Relaxed structures: Ti(0001) on Sc2O3(110) (bixbyite structure)

The metal film is strained to fit the substrate, and the learned potential PET-MAD placed it. DFT then relaxed the substrate's upper half and the film's two nearest planes, with the rest of the film rigid.

The substrate's slab alone (96 O and 64 Sc atoms), relaxed in r2SCAN+rVV10:
160
Lattice="8.4983 0 0 2.8328 16.0246 0 0 0 32.5279" pbc="T T F"
O 5.356 1.201 5.5
O 4.779 6.732 5.508
O 2.523 9.213 5.5
O 10.444 14.744 5.508
Sc 1.056 5.086 5.617
O 8.932 7.026 5.58
Sc 6.721 13.098 5.617
O 6.099 15.039 5.58
O 2.112 3.327 5.669
O 7.778 11.339 5.669
Sc 4.031 2.662 5.793
O 7.66 4.728 5.83
Sc 6.845 6.725 5.796
Sc 9.697 10.675 5.793
O 4.827 12.741 5.83
Sc 4.013 14.737 5.796
O 0.856 0.672 5.874
O 6.522 8.684 5.874
Sc 7.277 0.722 5.96
Sc 4.444 8.734 5.96
O 4.845 3.979 7
Sc 1.595 7.855 7.01
O 10.511 11.991 7
Sc 7.261 15.867 7.01
Sc 1.361 2.012 7.245
O 2.139 5.746 7.156
Sc 7.027 10.024 7.245
O 7.804 13.758 7.156
O 7.809 2.316 7.304
Sc 4.238 5.977 7.326
O 4.976 10.328 7.304
Sc 9.903 13.989 7.326
O 3.474 1.665 7.42
O 9.14 9.677 7.42
Sc 6.873 4.112 7.621
Sc 4.04 12.124 7.621
O 6.303 6.198 7.683
O 3.655 7.965 7.674
O 3.47 14.211 7.683
O 9.321 15.977 7.674
O 0.818 0.731 8.933
Sc 4.021 3.147 8.887
O 9.319 7.304 8.915
O 6.483 8.743 8.933
Sc 9.687 11.159 8.887
O 6.487 15.316 8.915
O 1.894 3.238 8.996
O 7.559 11.25 8.996
Sc 7.296 1.279 9.107
Sc 1.614 5.287 9.134
Sc 4.463 9.291 9.107
Sc 7.28 13.3 9.134
O 8.089 4.862 9.195
O 5.256 12.874 9.195
O 6.062 3.002 9.269
O 3.776 5.174 9.267
O 3.229 11.015 9.269
O 9.441 13.187 9.267
Sc 7.292 6.878 9.362
Sc 4.459 14.89 9.362
O 6.336 0.096 10.507
O 3.503 8.108 10.507
Sc 1.61 1.864 10.559
O 3.761 2.042 10.587
Sc 7.275 9.876 10.559
O 9.427 10.054 10.587
Sc 7.076 4.009 10.836
O 6.078 5.863 10.77
Sc 1.416 8.01 10.808
Sc 4.243 12.021 10.836
O 3.245 13.876 10.77
Sc 7.081 16.023 10.808
O 8.086 2.149 10.91
O 5.253 10.161 10.91
O 1.897 5.97 11.083
Sc 4.046 6.153 11.085
O 7.563 13.982 11.083
Sc 9.712 14.165 11.085
O 7.829 7.912 11.157
O 4.996 15.925 11.157
Sc 6.876 1.147 12.319
Sc 4.043 9.16 12.319
O 1.894 2.821 12.402
O 8.089 4.99 12.41
O 7.56 10.833 12.402
O 5.256 13.002 12.41
O 6.07 3.14 12.473
O 3.237 11.152 12.473
Sc 4.039 2.721 12.59
Sc 6.878 6.715 12.57
Sc 9.705 10.733 12.59
Sc 4.045 14.728 12.57
O 4.844 0.722 12.72
O 3.76 4.774 12.662
O 4.843 7.283 12.732
O 2.011 8.734 12.72
O 9.425 12.787 12.662
O 10.509 15.296 12.732
Sc 1.614 4.873 12.848
Sc 7.28 12.886 12.848
O 7.821 1.776 14.045
O 7.697 7.995 13.977
O 4.988 9.788 14.045
O 4.864 16.008 13.977
Sc 7.284 3.85 14.051
Sc 4.451 11.862 14.051
Sc 1.414 2.002 14.259
Sc 4.239 6.008 14.293
O 2.166 6.34 14.259
Sc 7.079 10.014 14.259
Sc 9.905 14.021 14.293
O 7.831 14.352 14.259
O 6.326 5.66 14.366
O 3.494 13.672 14.366
Sc 4.029 0.152 14.513
Sc 9.694 8.164 14.513
O 3.49 2.231 14.574
O 9.155 10.243 14.574
O 0.822 4.009 14.651
O 6.487 12.021 14.651
Sc 6.846 7.106 15.805
Sc 4.013 15.118 15.805
O 6.454 3.248 15.867
O 3.641 4.715 15.92
O 4.737 7.242 15.9
O 3.621 11.261 15.867
O 9.306 12.728 15.92
O 10.403 15.254 15.9
O 0.93 1.198 16.133
Sc 7.281 1.267 16.063
Sc 1.636 5.294 16.142
O 6.595 9.21 16.133
Sc 4.449 9.279 16.063
Sc 7.302 13.306 16.142
O 5.215 0.88 16.156
O 8.916 7.011 16.218
O 2.382 8.893 16.156
O 6.083 15.023 16.218
Sc 4.385 2.84 16.459
Sc 10.05 10.852 16.459
O 9.204 4.085 17.477
Sc 4.487 5.781 17.463
O 6.58 5.99 17.46
O 6.372 12.097 17.477
Sc 10.152 13.793 17.463
O 3.748 14.003 17.46
Sc 7.033 3.984 17.646
Sc 9.903 7.987 17.61
Sc 4.2 11.997 17.646
Sc 7.07 15.999 17.61
O 3.154 1.708 17.816
Sc 1.152 2.216 17.805
O 2.604 6.429 17.837
O 8.82 9.72 17.816
Sc 6.817 10.229 17.805
O 8.27 14.441 17.837
O 7.653 1.958 17.983
O 4.82 9.97 17.983
O 5.056 3.922 18.064
O 2.224 11.934 18.064

The strained film alone (72 Ti atoms), relaxed in r2SCAN+rVV10:
72
Lattice="8.4983 0 0 2.8328 16.0246 0 0 0 32.5279" pbc="T T F"
Ti 1.788 2.31 20.338
Ti 4.621 2.31 20.338
Ti 7.453 2.31 20.338
Ti 3.204 4.981 20.338
Ti 6.037 4.981 20.338
Ti 8.87 4.981 20.338
Ti 1.788 7.651 20.338
Ti 4.621 7.651 20.338
Ti 7.453 7.651 20.338
Ti 3.204 10.322 20.338
Ti 6.037 10.322 20.338
Ti 8.87 10.322 20.338
Ti 4.621 12.993 20.338
Ti 7.453 12.993 20.338
Ti 10.286 12.993 20.338
Ti 3.204 15.664 20.338
Ti 6.037 15.664 20.338
Ti 8.87 15.664 20.338
Ti 0.371 1.259 22.466
Ti 3.203 1.259 22.466
Ti 6.036 1.259 22.466
Ti 1.787 3.929 22.466
Ti 4.62 3.929 22.466
Ti 7.453 3.929 22.466
Ti 3.203 6.6 22.466
Ti 6.036 6.6 22.466
Ti 8.869 6.6 22.466
Ti 1.787 9.271 22.466
Ti 4.62 9.271 22.466
Ti 7.453 9.271 22.466
Ti 3.203 11.942 22.466
Ti 6.036 11.942 22.466
Ti 8.869 11.942 22.466
Ti 4.62 14.612 22.466
Ti 7.453 14.612 22.466
Ti 10.286 14.612 22.466
Ti 1.787 2.445 24.848
Ti 4.62 2.445 24.848
Ti 7.453 2.445 24.848
Ti 3.204 5.116 24.848
Ti 6.037 5.116 24.848
Ti 8.869 5.116 24.848
Ti 1.787 7.786 24.848
Ti 4.62 7.786 24.848
Ti 7.453 7.786 24.848
Ti 3.204 10.457 24.848
Ti 6.037 10.457 24.848
Ti 8.869 10.457 24.848
Ti 4.62 13.128 24.848
Ti 7.453 13.128 24.848
Ti 10.286 13.128 24.848
Ti 3.204 15.799 24.848
Ti 6.037 15.799 24.848
Ti 8.869 15.799 24.848
Ti 0.371 1.555 27.162
Ti 3.204 1.555 27.162
Ti 6.037 1.555 27.162
Ti 1.787 4.225 27.162
Ti 4.62 4.225 27.162
Ti 7.453 4.225 27.162
Ti 3.204 6.896 27.162
Ti 6.037 6.896 27.162
Ti 8.869 6.896 27.162
Ti 1.787 9.567 27.162
Ti 4.62 9.567 27.162
Ti 7.453 9.567 27.162
Ti 3.204 12.238 27.162
Ti 6.037 12.238 27.162
Ti 8.869 12.238 27.162
Ti 4.62 14.908 27.162
Ti 7.453 14.908 27.162
Ti 10.286 14.908 27.162
